Relaxed point defects in C2N2Se (Cmce)

Each is one defect in a periodic cell, named by the atoms that it adds and removes. Nearby atoms may have rearranged, and its site needn't be the most stable one. Unless it was free, the lattice is the bulk crystal's, which may come from another functional.

Sb in place of one Se atom (C32N32SbSe15, charge -1), loosely relaxed in r2SCAN+rVV10:
80
Lattice="8.9219 -7.1535 0 8.9219 7.1535 0 0 0 12.639" pbc="T T T"
N 6.653 -3.105 1.501
N 11.189 -3.103 1.511
C 3.138 -2.332 1.53
C 5.784 -2.335 1.53
C 12.058 -2.332 1.535
C 14.709 -2.332 1.53
N 6.727 0.475 1.528
N 11.116 0.476 1.523
C 7.595 1.248 1.546
C 10.25 1.249 1.544
N 6.653 4.049 1.496
N 11.192 4.049 1.497
C 7.601 -5.912 1.578
C 10.246 -5.912 1.583
Se 8.926 -4.604 1.584
Se 4.463 -1.029 1.579
Se 13.386 -1.033 1.58
N 2.195 0.472 1.567
N 15.652 0.473 1.561
Se 8.922 2.547 1.56
N 6.712 -3.143 4.7
N 11.136 -3.146 4.713
C 7.588 -2.381 4.723
C 10.262 -2.382 4.732
N 6.719 3.979 4.716
N 11.128 3.974 4.706
C 7.596 4.742 4.73
C 10.251 4.737 4.723
Se 8.926 -1.094 4.763
N 2.282 0.384 4.83
N 6.663 0.428 4.782
N 11.194 0.424 4.78
N 15.572 0.39 4.818
C 3.14 1.168 4.81
C 5.789 1.194 4.783
C 12.065 1.193 4.777
C 14.713 1.172 4.801
Se 4.451 2.486 4.781
Se 13.402 2.488 4.779
Se 8.928 6.042 4.812
N 6.641 -3.885 7.796
N 11.205 -3.873 7.832
N 6.741 -0.443 7.85
N 11.127 -0.433 7.845
N 6.721 3.155 7.833
N 11.133 3.16 7.832
C 7.496 -4.678 7.883
C 10.344 -4.661 7.901
Se 4.589 -2.554 7.89
Se 13.262 -2.566 7.899
C 5.924 -1.269 7.875
C 11.939 -1.263 7.874
C 14.527 -1.158 7.946
Se 8.927 1.088 7.878
C 7.595 2.388 7.854
C 10.26 2.392 7.853
Sb 8.925 -6.279 8.036
C 3.327 -1.148 7.956
N 2.546 -0.287 7.98
N 15.319 -0.306 7.967
Se 8.92 -2.612 10.964
Se 4.477 1.021 11.02
Se 13.362 1.034 11.015
Se 8.918 4.673 11.01
N 6.637 -4.056 11.12
N 11.211 -4.057 11.14
C 7.607 -1.294 11.059
C 10.237 -1.295 11.055
N 6.751 -0.509 11.117
N 11.093 -0.51 11.108
C 3.155 2.324 11.085
C 5.802 2.329 11.055
C 12.035 2.331 11.056
C 14.692 2.326 11.072
N 6.671 3.101 11.087
N 11.166 3.102 11.095
C 7.57 5.941 11.095
C 10.268 5.944 11.097
N 2.251 -0.487 11.187
N 15.587 -0.49 11.183

Sb in place of one Se atom (C32N32SbSe15, charge +1), loosely relaxed in r2SCAN+rVV10:
80
Lattice="8.9219 -7.1535 0 8.9219 7.1535 0 0 0 12.639" pbc="T T T"
N 6.65 -3.132 1.506
N 11.183 -3.132 1.512
C 5.788 -2.353 1.536
C 12.046 -2.354 1.54
N 6.718 0.446 1.503
N 11.118 0.446 1.501
C 7.59 1.212 1.55
C 10.247 1.213 1.548
C 7.597 -5.921 1.572
C 10.238 -5.923 1.573
Se 8.919 -4.609 1.556
C 3.139 -2.36 1.641
C 14.698 -2.36 1.643
Se 4.463 -1.052 1.576
Se 13.374 -1.053 1.577
N 2.169 0.441 1.579
N 15.664 0.444 1.578
Se 8.92 2.51 1.641
N 6.641 4.018 1.692
N 11.196 4.018 1.689
Se 4.505 2.69 4.636
Se 13.332 2.69 4.63
C 7.58 -2.257 4.743
C 10.258 -2.256 4.749
Se 8.919 -0.97 4.7
C 5.796 1.353 4.721
C 12.041 1.352 4.715
N 6.681 -2.993 4.777
N 11.157 -2.991 4.787
N 6.661 0.579 4.778
N 11.177 0.576 4.772
C 3.136 1.459 4.798
C 14.699 1.46 4.795
N 2.222 0.757 4.939
N 15.612 0.757 4.938
N 6.831 4.423 4.943
N 10.999 4.418 4.941
C 7.603 5.279 5.082
C 10.229 5.276 5.081
Se 8.918 6.625 5.061
C 7.528 -5.296 7.717
C 10.332 -5.298 7.729
N 2.327 -0.855 7.709
N 15.528 -0.846 7.716
N 6.788 -4.401 7.788
N 11.075 -4.405 7.796
C 3.231 -1.574 7.839
C 14.623 -1.564 7.845
N 6.709 -0.698 7.828
N 11.143 -0.7 7.825
C 5.877 -1.507 7.881
C 11.975 -1.508 7.881
Se 8.926 0.871 7.922
C 7.592 2.163 7.895
C 10.266 2.161 7.894
N 6.69 2.896 7.86
N 11.17 2.891 7.859
Sb 8.926 -6.942 8.014
Se 4.582 -2.837 7.969
Se 13.27 -2.837 7.963
N 2.124 -0.367 10.918
N 15.73 -0.363 10.917
N 6.649 -3.945 11.017
N 11.201 -3.943 11.021
Se 8.923 -2.426 11.036
Se 4.462 1.123 11.026
Se 13.384 1.122 11.024
C 3.147 2.437 11.025
C 14.703 2.435 11.023
C 7.616 5.957 11.001
C 10.234 5.956 11.001
C 7.593 -1.131 11.067
C 10.253 -1.13 11.066
N 6.717 -0.369 11.082
N 11.13 -0.366 11.08
C 5.796 2.414 11.12
C 12.056 2.415 11.12
Se 8.923 4.626 11.11
N 6.658 3.191 11.173
N 11.195 3.194 11.172

Sb in place of one Se atom (C32N32SbSe15, atomic moments summing to 0.5 μB), loosely relaxed in r2SCAN+rVV10:
80
Lattice="8.9219 -7.1535 0 8.9219 7.1535 0 0 0 12.639" pbc="T T T"
N 6.656 -3.101 1.496
N 11.185 -3.1 1.506
C 3.135 -2.329 1.537
C 5.788 -2.33 1.529
C 12.055 -2.33 1.535
C 14.708 -2.331 1.536
N 6.725 0.474 1.534
N 11.117 0.476 1.528
C 10.249 1.247 1.548
N 6.656 4.053 1.502
N 11.187 4.055 1.505
C 7.596 -5.906 1.583
C 10.249 -5.906 1.588
Se 8.924 -4.603 1.581
Se 4.464 -1.029 1.584
Se 13.383 -1.03 1.583
N 2.194 0.475 1.578
N 15.651 0.474 1.573
C 7.594 1.245 1.551
Se 8.922 2.547 1.571
N 11.12 -3.156 4.736
N 6.729 -3.149 4.727
C 7.596 -2.376 4.732
C 10.255 -2.381 4.738
Se 4.457 2.495 4.745
Se 13.396 2.498 4.735
N 11.118 4.007 4.748
C 7.598 4.779 4.747
C 10.25 4.779 4.746
Se 8.924 6.083 4.74
Se 8.928 -1.079 4.754
N 2.255 0.433 4.838
N 6.653 0.423 4.794
N 11.201 0.422 4.794
N 15.598 0.439 4.838
C 3.127 1.2 4.798
C 5.781 1.191 4.778
C 12.072 1.192 4.772
C 14.726 1.206 4.794
N 6.729 4.006 4.752
N 6.683 -3.948 7.787
N 11.168 -3.94 7.802
N 6.702 -0.426 7.846
N 11.162 -0.417 7.846
C 7.596 2.406 7.843
C 10.256 2.409 7.845
N 6.728 3.178 7.823
N 11.123 3.184 7.825
C 7.501 -4.771 7.861
C 10.347 -4.761 7.872
Se 4.535 -2.529 7.873
Se 13.316 -2.531 7.872
C 3.251 -1.178 7.919
C 5.864 -1.23 7.86
C 11.995 -1.226 7.862
C 14.61 -1.185 7.916
N 2.428 -0.359 7.943
N 15.442 -0.374 7.933
Se 8.926 1.102 7.873
Sb 8.928 -6.368 8.101
Se 8.92 -2.565 11.046
N 6.652 -4.067 11.095
N 11.189 -4.067 11.108
C 7.594 -1.264 11.082
C 10.247 -1.263 11.08
N 6.732 -0.485 11.112
N 11.11 -0.485 11.106
Se 4.471 1.025 11.058
Se 13.368 1.023 11.055
C 3.143 2.324 11.082
C 5.799 2.327 11.057
C 12.042 2.323 11.061
C 14.698 2.323 11.075
N 6.664 3.102 11.068
N 11.177 3.099 11.078
Se 8.92 4.596 11.06
C 7.593 5.897 11.116
C 10.25 5.897 11.117
N 2.198 -0.486 11.155
N 15.645 -0.487 11.155
